CaAu3Si (I4mm)

This crystal was built from CaPt3Si (I4mm; itself a constructed crystal) by replacing Pt by Au.

Structure relaxed by r2SCAN in our DFT code. Relaxed separately: the hybrid HSE06 (our DFT code).

Computing times, on virtual CPUs of a shared AMD EPYC server
Method | k-points | One run
r2SCAN (our DFT code) | 9×9×9 | 71 s on 1 CPU
r2SCAN+SOC (our DFT code) | 9×9×9 | 85 s on 1 CPU
mBEEF (VASP) | 9×9×9 | not given
HISS (our DFT code) | 7×7×7 | 48 s on 4 CPUs
HSE06 (our DFT code) | 7×7×7 | 47 s on 4 CPUs
One run is the wall time to compute the 5-atom cell from scratch, at fixed geometry with those k-points, plus any analysis of its bands, orbitals and charges, which differs between methods.

The plasma energy is the unscreened one, from the bands' slopes on the Fermi surface, which was sampled on a fine grid of its own, and not on the k-mesh. It is not the plasmon's energy, which is shifted by transitions between bands. Among metals that have been measured, Drude fits to optical data mostly come within 10% of such values for simple and noble metals. They are up to about 40% lower for transition metals and their compounds, and lower still for strongly correlated ones. The mean over directions is a root mean square. Spin-orbit coupling can matter with Au: in tests on metals with 5d elements, it lowered the plasma energy by 5% typically and 17% at most. The resistivity is only the part that phonons cause in a perfect, ordered crystal, by the Boltzmann equation with harmonic phonons and no thermal expansion. In tests, half of 74 compounds measured 1.1 to 2 times r2SCAN's value, or 1.2 to 2.1 times PBEsol's, in part from their defects. A quarter measured more, carbides often several times as much, and a few about a third less than was computed. Spin-orbit coupling is left out, and can matter with Au: in tests with Ta, W, Re, Ir and Pt, leaving it out put the resistivity 4 to 36% low. The mean over directions is the inverse of the mean conductivity, and is near a polycrystal's value. HSE06 tends to make a metal's bands too wide and its moments too large, so a GGA is often nearer to measurement.

The crystal is tetragonal (I4mm). Its primitive cell in POSCAR format:
CaAu3Si
1.0
-4.3828 0 0
0 4.3828 0
2.1914 -2.1914 -5.2647
Si Ca Au
1 1 3
Direct
0.3587 0.3587 0.7174
0.9925 0.9925 0.9849
0.5813 0.5813 0.1627
0.7542 0.2542 0.5083
0.2542 0.7542 0.5083

At 0 K, r2SCAN finds no imaginary vibration in a supercell of 320 atoms, though HSE06 finds a vibration that is very soft or unstable.

Property | Method and value
Formation energy (eV/atom) | r2SCAN gives −0.545, HSE06 gives −0.484
Volume per atom (Å³) | r2SCAN gives 20.23, HSE06 gives 20.58
Resistivity from phonons at 300 K (mean over directions), in μΩ cm | r2SCAN gives 33.9
Drude plasma energy (mean over directions), in eV | r2SCAN gives 5.95

It has no band gap in r2SCAN. It has none in HISS or HSE06 either. PBEsol in our DFT code disagrees on the resistivity from phonons at 300 K (mean over directions), giving 20.9 μΩ cm.